Relaxed structures from a DFT study of the C40 VSi2(0001) / 7 F atoms per nm² / C40 VSi2(0001) junction

They can include metastable forms and reference structures, such as a clean host or a free molecule. Learned potentials proposed many of the starting structures, and made any amorphous part.

One of the parted halves (F3Si44V22), relaxed in r2SCAN with the first 24 atoms held:
69
Lattice="9.0595 0 0 -4.5298 7.8458 0 0 0 35" pbc="T T F"
Si 3.373 0.64 25.57
Si 7.903 0.64 25.57
V 1.135 1.963 25.57
V 5.665 1.963 25.57
Si -1.103 3.286 25.57
Si 3.427 3.286 25.57
Si 1.108 4.562 25.57
Si 5.638 4.562 25.57
V -1.13 5.886 25.57
V 3.4 5.886 25.57
Si -3.368 7.209 25.57
Si 1.162 7.209 25.57
V 0.003 0.001 27.679
V 4.532 0.001 27.679
Si 2.268 1.278 27.679
Si 6.797 1.278 27.679
Si 0.003 2.648 27.679
Si 4.532 2.648 27.679
V -2.262 3.924 27.679
V 2.268 3.924 27.679
Si 0.003 5.201 27.679
Si 4.532 5.201 27.679
Si -2.262 6.571 27.679
Si 2.268 6.571 27.679
F 0.614 5.769 15.479
F 5.758 1.093 15.712
F -1.469 6.006 17.027
Si 3.214 4.691 17.13
V 1.197 5.946 17.124
Si 3.624 7.084 17.147
Si 6.149 0.605 17.207
V -3.32 5.84 17.362
Si 5.183 3.428 17.457
Si 1.091 4.469 19.029
Si 7.971 0.723 19.127
Si 3.326 3.193 19.136
V -1.15 5.91 19.08
Si 3.404 0.703 19.236
V 5.681 1.953 19.246
Si -1.123 3.226 19.243
Si 1.083 7.185 19.238
Si -3.394 7.331 19.181
V 3.414 5.893 19.333
V 1.132 1.972 19.377
Si 5.722 4.627 19.387
Si 6.813 1.273 21.341
Si 4.525 2.637 21.337
V 2.25 3.931 21.318
Si 0.009 5.207 21.273
Si -2.245 6.556 21.302
Si 2.247 6.589 21.346
V 4.541 0.004 21.37
Si 2.279 1.255 21.365
Si -0.01 2.664 21.368
V 6.801 3.911 21.403
Si 4.52 5.195 21.386
V -4.515 7.83 21.357
Si 1.162 0.64 23.466
Si 5.692 0.642 23.464
V -1.132 1.965 23.47
V 3.4 1.961 23.465
Si 1.113 3.286 23.459
Si 5.629 3.284 23.469
Si -1.085 4.573 23.458
Si 3.408 4.557 23.465
V -3.395 5.889 23.46
V 1.131 5.884 23.456
Si -1.162 7.202 23.458
Si 3.374 7.207 23.46

One of the parted halves (F3Si44V22), relaxed in r2SCAN with the first 24 atoms held:
69
Lattice="9.0595 0 0 -4.5298 7.8458 0 0 0 35" pbc="T T F"
Si 3.397 0.685 6.5
Si 7.927 0.685 6.5
V 1.132 1.961 6.5
V 5.662 1.961 6.5
Si -1.132 3.238 6.5
Si 3.397 3.238 6.5
Si 1.132 4.608 6.5
Si 5.662 4.608 6.5
V -1.132 5.884 6.5
V 3.397 5.884 6.5
Si -3.397 7.161 6.5
Si 1.132 7.161 6.5
V 2.265 0 8.609
V 6.795 0 8.609
Si -0.027 1.323 8.609
Si 4.503 1.323 8.609
Si 2.292 2.6 8.609
Si 6.822 2.6 8.609
V 0 3.923 8.609
V 4.53 3.923 8.609
Si -2.292 5.246 8.609
Si 2.238 5.246 8.609
Si 0.027 6.523 8.609
Si 4.557 6.523 8.609
V 9.052 0.005 10.72
Si 2.3 1.324 10.693
Si 6.814 1.322 10.733
Si -0.036 2.599 10.693
Si 4.511 2.602 10.732
V 2.272 3.92 10.72
V 6.787 3.93 10.721
Si 4.556 5.244 10.723
Si 0.03 5.25 10.706
Si -2.299 6.521 10.708
Si 2.236 6.527 10.727
V 0.003 7.838 10.72
V 1.13 1.961 12.742
Si 3.351 0.657 12.797
Si -1.095 3.263 12.798
Si 1.12 4.604 12.81
V -1.134 5.882 12.798
V 3.398 5.888 12.824
Si -3.395 7.159 12.817
Si 7.919 0.706 12.871
V 5.661 1.966 12.858
Si 3.399 3.211 12.866
Si 5.661 4.606 12.86
Si 1.127 7.168 12.867
Si 4.373 1.258 14.929
Si 6.975 2.628 14.949
V 0.066 3.937 14.934
Si 2.358 5.068 14.882
Si -2.208 5.173 14.947
Si 4.435 6.667 14.91
V 6.706 0.039 14.987
Si 0.059 1.376 14.965
Si 2.2 2.532 14.954
V 4.597 3.884 14.977
Si -0.065 6.594 14.98
V -2.343 7.819 14.952
Si 5.602 2.085 16.714
V 1.155 5.586 16.818
V -3.348 6.031 16.917
F 0.045 4.107 17.039
Si 3.493 4.774 16.971
F -2.44 7.72 16.974
Si 3.479 7.181 17.098
Si 5.878 0.003 17.606
F -2.532 5.159 18.218

One of the parted halves (F2Si40V20), relaxed in r2SCAN with the first 24 atoms held:
62
Lattice="9.0595 0 0 -4.5298 7.8458 0 0 0 35" pbc="T T F"
Si 3.373 0.64 25.57
Si 7.903 0.64 25.57
V 1.135 1.963 25.57
V 5.665 1.963 25.57
Si -1.103 3.286 25.57
Si 3.427 3.286 25.57
Si 1.108 4.562 25.57
Si 5.638 4.562 25.57
V -1.13 5.886 25.57
V 3.4 5.886 25.57
Si -3.368 7.209 25.57
Si 1.162 7.209 25.57
V 0.003 0.001 27.679
V 4.532 0.001 27.679
Si 2.268 1.278 27.679
Si 6.797 1.278 27.679
Si 0.003 2.648 27.679
Si 4.532 2.648 27.679
V -2.262 3.924 27.679
V 2.268 3.924 27.679
Si 0.003 5.201 27.679
Si 4.532 5.201 27.679
Si -2.262 6.571 27.679
Si 2.268 6.571 27.679
F 5.663 1.96 17.233
F -1.127 5.891 17.233
V 5.663 1.959 18.993
V -1.126 5.891 18.993
Si 7.999 0.624 19.182
Si 3.406 0.667 19.249
Si -1.14 3.264 19.248
Si 3.333 3.302 19.183
Si 1.205 4.549 19.183
Si 5.678 4.587 19.248
Si -3.46 7.227 19.183
Si 1.131 7.184 19.248
V 1.134 1.965 19.355
V 3.405 5.886 19.355
Si 6.787 1.298 21.312
Si 4.545 2.628 21.312
Si -0.008 5.222 21.312
Si -2.249 6.552 21.312
V 0.004 0.002 21.374
V 4.534 0.002 21.385
Si 2.271 1.267 21.356
Si 0 2.662 21.356
V -2.261 3.925 21.387
V 2.268 3.925 21.374
Si 4.538 5.188 21.356
Si 2.267 6.583 21.355
Si 1.163 0.64 23.467
Si 5.7 0.641 23.462
V -1.129 1.965 23.461
V 3.4 1.961 23.461
Si 1.108 3.287 23.467
Si 5.631 3.285 23.463
Si -1.094 4.564 23.463
Si 3.429 4.563 23.467
V -3.394 5.884 23.461
V 1.136 5.888 23.461
Si -1.164 7.208 23.462
Si 3.373 7.209 23.467

One of the parted halves (F4Si44V22), relaxed in r2SCAN with the first 24 atoms held:
70
Lattice="9.0595 0 0 -4.5298 7.8458 0 0 0 35" pbc="T T F"
Si 3.373 0.64 25.57
Si 7.903 0.64 25.57
V 1.135 1.963 25.57
V 5.665 1.963 25.57
Si -1.103 3.286 25.57
Si 3.427 3.286 25.57
Si 1.108 4.562 25.57
Si 5.638 4.562 25.57
V -1.13 5.886 25.57
V 3.4 5.886 25.57
Si -3.368 7.209 25.57
Si 1.162 7.209 25.57
V 0.003 0.001 27.679
V 4.532 0.001 27.679
Si 2.268 1.278 27.679
Si 6.797 1.278 27.679
Si 0.003 2.648 27.679
Si 4.532 2.648 27.679
V -2.262 3.924 27.679
V 2.268 3.924 27.679
Si 0.003 5.201 27.679
Si 4.532 5.201 27.679
Si -2.262 6.571 27.679
Si 2.268 6.571 27.679
F 0.644 5.562 15.529
F 5.612 0.949 15.71
V 1.246 5.865 17.144
F -1.425 6.071 17.08
Si 6.113 0.523 17.185
Si 3.322 4.661 17.167
Si 3.631 7.052 17.15
F 1.128 1.955 17.269
Si 5.444 3.433 17.35
V -3.294 5.834 17.346
V 1.137 1.953 19.043
Si 1.12 4.537 19.132
V -1.164 5.906 19.126
Si 3.437 0.71 19.235
Si 7.927 0.672 19.181
V 5.69 1.954 19.232
Si -1.15 3.246 19.238
Si 3.418 3.252 19.164
Si 1.09 7.166 19.244
Si -3.403 7.259 19.26
Si 5.664 4.593 19.371
V 3.407 5.896 19.361
Si 2.26 1.291 21.335
Si 6.811 1.282 21.347
Si 0.013 2.631 21.334
Si 4.523 2.64 21.34
V 2.255 3.935 21.329
Si -0.001 5.196 21.288
Si -2.236 6.561 21.322
V 4.529 0.012 21.365
V -2.248 3.908 21.391
Si 4.522 5.196 21.403
Si 2.246 6.59 21.365
V 4.536 7.83 21.367
Si 1.17 0.64 23.464
Si 5.69 0.642 23.465
V -1.131 1.966 23.469
V 3.401 1.96 23.466
Si 1.105 3.287 23.456
Si 5.633 3.285 23.469
Si -1.089 4.565 23.46
Si 3.407 4.551 23.472
V -3.391 5.894 23.461
V 1.129 5.878 23.455
Si -1.159 7.209 23.461
Si 3.374 7.213 23.469

One of the parted halves (F5Si43V22), relaxed in r2SCAN with the first 24 atoms held:
70
Lattice="9.0595 0 0 -4.5298 7.8458 0 0 0 35" pbc="T T F"
Si 3.397 0.685 6.5
Si 7.927 0.685 6.5
V 1.132 1.961 6.5
V 5.662 1.961 6.5
Si -1.132 3.238 6.5
Si 3.397 3.238 6.5
Si 1.132 4.608 6.5
Si 5.662 4.608 6.5
V -1.132 5.884 6.5
V 3.397 5.884 6.5
Si -3.397 7.161 6.5
Si 1.132 7.161 6.5
V 2.265 0 8.609
V 6.795 0 8.609
Si -0.027 1.323 8.609
Si 4.503 1.323 8.609
Si 2.292 2.6 8.609
Si 6.822 2.6 8.609
V 0 3.923 8.609
V 4.53 3.923 8.609
Si -2.292 5.246 8.609
Si 2.238 5.246 8.609
Si 0.027 6.523 8.609
Si 4.557 6.523 8.609
V 0 0.001 10.716
Si 2.306 1.319 10.708
Si 6.816 1.317 10.719
Si -0.044 2.608 10.714
Si 4.506 2.604 10.723
V -2.266 3.927 10.731
V 2.269 3.92 10.716
Si 0.03 5.245 10.712
Si 4.561 5.245 10.719
Si -2.293 6.523 10.71
Si 2.241 6.518 10.714
V 0.002 7.844 10.723
V 1.136 1.966 12.749
Si 7.931 0.7 12.832
V 5.665 1.961 12.82
Si 3.4 3.227 12.844
Si 1.106 4.587 12.832
Si 5.66 4.607 12.844
V -1.126 5.881 12.802
V 3.394 5.881 12.823
Si 1.126 7.145 12.822
Si -3.376 7.174 12.824
Si 3.391 0.692 12.855
Si -1.128 3.233 12.886
Si 0.035 1.391 14.934
Si 2.273 2.526 14.93
V 4.606 3.935 14.92
Si 2.344 5.067 14.915
Si -2.172 5.221 14.892
Si -0.047 6.686 14.949
Si 4.433 6.698 14.914
V 2.206 7.803 14.857
V 2.173 0.003 14.971
Si 4.497 1.355 15.022
V 0.086 3.933 15.006
Si 6.807 2.403 15.076
Si 6.635 3.853 16.838
V -3.386 6.035 16.761
V 1.024 5.822 16.86
F 0.517 3.997 17.02
Si 3.142 7.105 17.003
F -2.399 7.605 17.029
Si 3.539 4.779 17.06
F 8.336 0.156 18.165
F 0.098 6.474 18.206
F 3.176 3.797 18.274

One of the parted halves (Si41V20), relaxed in r2SCAN with the first 24 atoms held:
61
Lattice="9.0595 0 0 -4.5298 7.8458 0 0 0 35" pbc="T T F"
Si 3.373 0.64 25.57
Si 7.903 0.64 25.57
V 1.135 1.963 25.57
V 5.665 1.963 25.57
Si -1.103 3.286 25.57
Si 3.427 3.286 25.57
Si 1.108 4.562 25.57
Si 5.638 4.562 25.57
V -1.13 5.886 25.57
V 3.4 5.886 25.57
Si -3.368 7.209 25.57
Si 1.162 7.209 25.57
V 0.003 0.001 27.679
V 4.532 0.001 27.679
Si 2.268 1.278 27.679
Si 6.797 1.278 27.679
Si 0.003 2.648 27.679
Si 4.532 2.648 27.679
V -2.262 3.924 27.679
V 2.268 3.924 27.679
Si 0.003 5.201 27.679
Si 4.532 5.201 27.679
Si -2.262 6.571 27.679
Si 2.268 6.571 27.679
Si 6.798 0.001 17.532
Si 3.363 0.654 19.226
Si 8.18 0.813 19.151
V 5.721 1.933 19.231
Si -1.137 3.317 19.18
Si 3.435 3.322 19.186
Si 1.145 4.532 19.181
Si 5.632 4.524 19.186
V 3.347 5.913 19.23
Si 0.889 7.034 19.152
Si -3.354 7.197 19.228
V 1.219 2.015 19.381
V -1.211 5.834 19.381
Si 6.807 1.255 21.296
Si 4.559 2.64 21.313
Si 4.508 5.207 21.312
Si 2.261 6.593 21.295
V 0.004 0.014 21.377
Si 2.288 1.266 21.383
Si -0.008 2.66 21.355
V -2.264 3.946 21.371
V 2.272 3.901 21.371
Si 0.016 5.187 21.355
Si -2.28 6.581 21.383
V 0.004 7.833 21.377
Si 1.159 0.644 23.473
Si 5.701 0.651 23.454
V -1.128 1.957 23.459
V 3.408 1.967 23.459
Si 1.111 3.281 23.466
Si 5.636 3.281 23.456
Si -1.104 4.567 23.467
Si 3.431 4.568 23.456
V 1.135 5.891 23.459
V 5.659 5.881 23.459
Si -1.152 7.204 23.473
Si 3.365 7.198 23.454

One of the parted halves (F2Si40V20), relaxed in r2SCAN with the first 24 atoms held:
62
Lattice="9.0595 0 0 -4.5298 7.8458 0 0 0 35" pbc="T T F"
Si 3.397 0.685 6.5
Si 7.927 0.685 6.5
V 1.132 1.961 6.5
V 5.662 1.961 6.5
Si -1.132 3.238 6.5
Si 3.397 3.238 6.5
Si 1.132 4.608 6.5
Si 5.662 4.608 6.5
V -1.132 5.884 6.5
V 3.397 5.884 6.5
Si -3.397 7.161 6.5
Si 1.132 7.161 6.5
V 2.265 0 8.609
V 6.795 0 8.609
Si -0.027 1.323 8.609
Si 4.503 1.323 8.609
Si 2.292 2.6 8.609
Si 6.822 2.6 8.609
V 0 3.923 8.609
V 4.53 3.923 8.609
Si -2.292 5.246 8.609
Si 2.238 5.246 8.609
Si 0.027 6.523 8.609
Si 4.557 6.523 8.609
V 0 0.002 10.718
Si 2.299 1.322 10.717
Si 6.822 1.323 10.712
Si -0.035 2.6 10.717
Si 4.502 2.599 10.712
V -2.265 3.925 10.718
V 2.265 3.921 10.718
Si 0.034 5.244 10.716
Si 4.557 5.246 10.712
Si -2.3 6.524 10.717
Si 2.237 6.522 10.712
V 0 7.844 10.718
Si 7.929 0.696 12.824
V 1.132 1.96 12.793
V 5.662 1.96 12.806
Si 3.393 3.224 12.824
Si 5.665 4.62 12.824
V -1.133 5.883 12.793
V 3.396 5.883 12.805
Si 1.128 7.147 12.824
Si 3.385 0.664 12.866
Si -1.121 3.256 12.867
Si 1.12 4.587 12.867
Si -3.386 7.18 12.867
V 4.53 3.922 14.824
V 2.264 7.844 14.824
Si 0.007 1.299 14.932
Si 2.256 2.623 14.931
Si -2.255 5.221 14.931
Si -0.011 6.546 14.931
Si 4.597 1.338 14.996
Si 6.727 2.582 14.997
Si 2.332 5.26 14.996
Si 4.461 6.505 14.995
V 0.002 3.919 15.186
V -2.266 7.845 15.186
F 0.001 3.922 16.946
F -2.268 7.845 16.946

One of the parted halves (F3Si44V22), relaxed in r2SCAN with the first 24 atoms held:
69
Lattice="9.0595 0 0 -4.5298 7.8458 0 0 0 35" pbc="T T F"
Si 3.373 0.64 25.57
Si 7.903 0.64 25.57
V 1.135 1.963 25.57
V 5.665 1.963 25.57
Si -1.103 3.286 25.57
Si 3.427 3.286 25.57
Si 1.108 4.562 25.57
Si 5.638 4.562 25.57
V -1.13 5.886 25.57
V 3.4 5.886 25.57
Si -3.368 7.209 25.57
Si 1.162 7.209 25.57
V 0.003 0.001 27.679
V 4.532 0.001 27.679
Si 2.268 1.278 27.679
Si 6.797 1.278 27.679
Si 0.003 2.648 27.679
Si 4.532 2.648 27.679
V -2.262 3.924 27.679
V 2.268 3.924 27.679
Si 0.003 5.201 27.679
Si 4.532 5.201 27.679
Si -2.262 6.571 27.679
Si 2.268 6.571 27.679
F 0.617 5.783 15.475
F 5.764 1.098 15.712
F -1.468 6.001 17.028
Si 3.213 4.693 17.129
V 1.197 5.949 17.123
Si 3.626 7.085 17.147
Si 6.151 0.608 17.207
V -3.32 5.84 17.362
Si 5.181 3.429 17.457
Si 1.091 4.47 19.028
Si 7.972 0.724 19.127
Si 3.326 3.193 19.136
V -1.15 5.912 19.08
Si 3.404 0.704 19.235
V 5.681 1.955 19.246
Si -1.123 3.227 19.244
Si 1.082 7.187 19.237
Si -3.394 7.333 19.181
V 3.414 5.894 19.332
V 1.133 1.974 19.377
Si 5.721 4.628 19.387
Si 6.813 1.274 21.341
Si 4.525 2.637 21.337
V 2.25 3.932 21.318
Si 0.009 5.208 21.272
Si -2.245 6.557 21.302
Si 2.246 6.59 21.346
V 4.541 0.005 21.371
Si 2.279 1.256 21.365
Si -0.01 2.665 21.368
V -2.259 3.912 21.403
Si 4.519 5.196 21.386
V -4.515 7.83 21.356
Si 1.162 0.64 23.466
Si 5.692 0.642 23.464
V -1.132 1.965 23.47
V 3.4 1.961 23.465
Si 1.114 3.287 23.459
Si 5.629 3.285 23.469
Si -1.085 4.573 23.458
Si 3.408 4.557 23.465
V -3.395 5.889 23.46
V 1.131 5.884 23.456
Si -1.162 7.202 23.458
Si 3.373 7.207 23.46

One of the parted halves (FSi40V20), relaxed in r2SCAN with the first 24 atoms held:
61
Lattice="9.0595 0 0 -4.5298 7.8458 0 0 0 35" pbc="T T F"
Si 3.397 0.685 6.5
Si 7.927 0.685 6.5
V 1.132 1.961 6.5
V 5.662 1.961 6.5
Si -1.132 3.238 6.5
Si 3.397 3.238 6.5
Si 1.132 4.608 6.5
Si 5.662 4.608 6.5
V -1.132 5.884 6.5
V 3.397 5.884 6.5
Si -3.397 7.161 6.5
Si 1.132 7.161 6.5
V 2.265 0 8.609
V 6.795 0 8.609
Si -0.027 1.323 8.609
Si 4.503 1.323 8.609
Si 2.292 2.6 8.609
Si 6.822 2.6 8.609
V 0 3.923 8.609
V 4.53 3.923 8.609
Si -2.292 5.246 8.609
Si 2.238 5.246 8.609
Si 0.027 6.523 8.609
Si 4.557 6.523 8.609
V 4.528 0.003 10.72
Si 2.299 1.316 10.723
Si 6.822 1.319 10.711
Si -0.028 2.602 10.715
Si 4.501 2.603 10.715
V -2.264 3.927 10.717
V 2.266 3.919 10.718
Si 0.03 5.243 10.715
Si 4.56 5.242 10.714
Si -2.298 6.53 10.722
Si 2.239 6.527 10.71
V -4.526 7.842 10.72
Si 7.937 0.688 12.824
V 5.654 1.947 12.799
V 1.13 1.973 12.799
Si -1.144 3.232 12.834
Si 3.402 3.223 12.835
Si 1.147 4.614 12.834
Si 5.661 4.624 12.835
V -1.128 5.873 12.798
V 3.408 5.9 12.799
Si 1.123 7.157 12.825
Si 3.38 0.672 12.884
Si -3.378 7.175 12.884
V 0.003 3.92 14.847
V 2.265 7.845 14.825
V 4.532 3.923 14.85
Si 4.603 1.335 14.99
Si -0.028 1.354 14.969
Si 6.754 2.595 15.011
Si 2.221 2.671 14.961
Si -2.213 5.172 14.961
Si 2.309 5.248 15.011
Si 0.029 6.489 14.969
Si 4.457 6.511 14.989
V 2.265 0 15.165
F 2.265 0 16.931

One of the parted halves (F4Si44V22), relaxed in r2SCAN with the first 24 atoms held:
70
Lattice="9.0595 0 0 -4.5298 7.8458 0 0 0 35" pbc="T T F"
Si 3.373 0.64 25.57
Si 7.903 0.64 25.57
V 1.135 1.963 25.57
V 5.665 1.963 25.57
Si -1.103 3.286 25.57
Si 3.427 3.286 25.57
Si 1.108 4.562 25.57
Si 5.638 4.562 25.57
V -1.13 5.886 25.57
V 3.4 5.886 25.57
Si -3.368 7.209 25.57
Si 1.162 7.209 25.57
V 0.003 0.001 27.679
V 4.532 0.001 27.679
Si 2.268 1.278 27.679
Si 6.797 1.278 27.679
Si 0.003 2.648 27.679
Si 4.532 2.648 27.679
V -2.262 3.924 27.679
V 2.268 3.924 27.679
Si 0.003 5.201 27.679
Si 4.532 5.201 27.679
Si -2.262 6.571 27.679
Si 2.268 6.571 27.679
F 0.771 6.143 15.435
F -2.857 6.192 15.531
F 5.72 1.145 15.709
Si 3.124 4.727 17.133
V 5.586 5.847 17.124
Si 6.103 0.628 17.184
F -0.913 5.488 17.21
V 1.035 5.962 17.171
Si 3.578 7.131 17.176
Si 5.108 3.437 17.459
Si -3.364 7.311 19.042
Si 3.294 3.166 19.134
Si 1.12 4.467 19.133
V -1.1 5.906 19.115
Si 3.385 0.665 19.226
Si 7.954 0.69 19.153
V 5.662 1.954 19.244
Si -1.137 3.158 19.277
Si 5.75 4.686 19.332
V 3.383 5.89 19.344
Si 1.104 7.205 19.269
V 1.109 1.942 19.382
Si 6.807 1.282 21.346
Si 4.522 2.645 21.333
V 2.261 3.938 21.333
Si 0.003 5.216 21.301
Si -2.264 6.576 21.291
V -4.508 7.838 21.333
V 4.539 0.01 21.376
Si 2.283 1.259 21.363
Si -0.002 2.667 21.382
V -2.26 3.922 21.387
Si 4.531 5.193 21.37
Si 2.251 6.591 21.362
Si 1.16 0.639 23.462
Si 5.692 0.642 23.467
V -1.131 1.964 23.468
V 3.402 1.961 23.466
Si 1.116 3.287 23.467
Si 5.632 3.284 23.466
Si -1.092 4.571 23.459
Si 3.418 4.56 23.464
V -3.391 5.886 23.457
V 1.134 5.884 23.459
Si -1.165 7.2 23.457
Si 3.381 7.208 23.459

One of the parted halves (F2Si40V20, net moment 10.1 μB), relaxed in r2SCAN with the first 24 atoms held:
62
Lattice="9.0595 0 0 -4.5298 7.8458 0 0 0 35" pbc="T T F"
Si 3.397 0.685 6.5
Si 7.927 0.685 6.5
V 1.132 1.961 6.5
V 5.662 1.961 6.5
Si -1.132 3.238 6.5
Si 3.397 3.238 6.5
Si 1.132 4.608 6.5
Si 5.662 4.608 6.5
V -1.132 5.884 6.5
V 3.397 5.884 6.5
Si -3.397 7.161 6.5
Si 1.132 7.161 6.5
V 2.265 0 8.609
V 6.795 0 8.609
Si -0.027 1.323 8.609
Si 4.503 1.323 8.609
Si 2.292 2.6 8.609
Si 6.822 2.6 8.609
V 0 3.923 8.609
V 4.53 3.923 8.609
Si -2.292 5.246 8.609
Si 2.238 5.246 8.609
Si 0.027 6.523 8.609
Si 4.557 6.523 8.609
V 0 0.001 10.719
V 4.53 -0.001 10.719
Si 2.3 1.322 10.721
Si 6.823 1.323 10.717
Si -0.034 2.601 10.721
Si 4.502 2.599 10.717
V -2.265 3.924 10.719
V 2.265 3.922 10.719
Si 0.035 5.245 10.721
Si 4.558 5.246 10.716
Si -2.3 6.524 10.721
Si 2.237 6.522 10.716
Si 7.932 0.694 12.826
V 1.133 1.961 12.802
V 5.663 1.962 12.813
Si 3.393 3.229 12.826
Si 5.668 4.617 12.826
V -1.132 5.885 12.802
V 3.398 5.885 12.813
Si 1.128 7.152 12.825
Si 3.387 0.666 12.869
Si -1.121 3.257 12.868
Si 1.122 4.588 12.868
Si -3.386 7.18 12.868
V 6.795 0 14.851
Si 0.012 1.304 14.938
Si 2.253 2.62 14.937
V 4.53 3.923 14.851
Si -2.252 5.226 14.937
Si -0.012 6.543 14.937
Si 4.595 1.334 14.995
Si 6.73 2.589 14.996
Si 2.331 5.256 14.995
Si 4.465 6.513 14.995
V 2.265 0 15.183
V 0.001 3.922 15.184
F 2.265 0.001 16.945
F 0.001 3.923 16.946

One of the parted halves (F3Si44V22, net moment 9.5 μB), relaxed in r2SCAN with the first 24 atoms held:
69
Lattice="9.0595 0 0 -4.5298 7.8458 0 0 0 35" pbc="T T F"
Si 3.373 0.64 25.57
Si 7.903 0.64 25.57
V 1.135 1.963 25.57
V 5.665 1.963 25.57
Si -1.103 3.286 25.57
Si 3.427 3.286 25.57
Si 1.108 4.562 25.57
Si 5.638 4.562 25.57
V -1.13 5.886 25.57
V 3.4 5.886 25.57
Si -3.368 7.209 25.57
Si 1.162 7.209 25.57
V 0.003 0.001 27.679
V 4.532 0.001 27.679
Si 2.268 1.278 27.679
Si 6.797 1.278 27.679
Si 0.003 2.648 27.679
Si 4.532 2.648 27.679
V -2.262 3.924 27.679
V 2.268 3.924 27.679
Si 0.003 5.201 27.679
Si 4.532 5.201 27.679
Si -2.262 6.571 27.679
Si 2.268 6.571 27.679
F 0.601 5.722 15.475
F 5.698 1.049 15.701
Si 3.202 4.67 17.129
V 1.199 5.916 17.114
F -1.453 6.013 17.068
Si 3.62 7.099 17.134
Si 6.157 0.603 17.189
V -3.324 5.852 17.328
Si 5.186 3.424 17.424
Si 1.094 4.473 19.049
Si 7.971 0.714 19.133
Si 3.332 3.2 19.147
V -1.146 5.905 19.132
Si 3.407 0.71 19.233
V 5.681 1.954 19.233
Si -1.129 3.221 19.241
Si 1.098 7.183 19.225
Si -3.395 7.32 19.194
V 1.134 1.968 19.346
V 3.407 5.893 19.322
Si 5.705 4.621 19.372
Si 6.813 1.273 21.33
Si 4.526 2.64 21.327
V 2.251 3.93 21.318
Si 0.016 5.204 21.283
Si -2.252 6.559 21.313
Si 2.248 6.589 21.339
V 4.54 0.001 21.358
Si 2.28 1.264 21.36
Si -0.011 2.657 21.362
V -2.257 3.916 21.389
Si 4.518 5.2 21.377
V -4.519 7.837 21.354
Si 1.164 0.64 23.461
Si 5.693 0.643 23.456
V -1.132 1.964 23.467
V 3.4 1.963 23.462
Si 1.111 3.286 23.455
Si 5.629 3.284 23.462
Si -1.086 4.572 23.453
Si 3.411 4.558 23.46
V -3.395 5.888 23.458
V 1.133 5.884 23.454
Si -1.16 7.203 23.453
Si 3.371 7.205 23.456
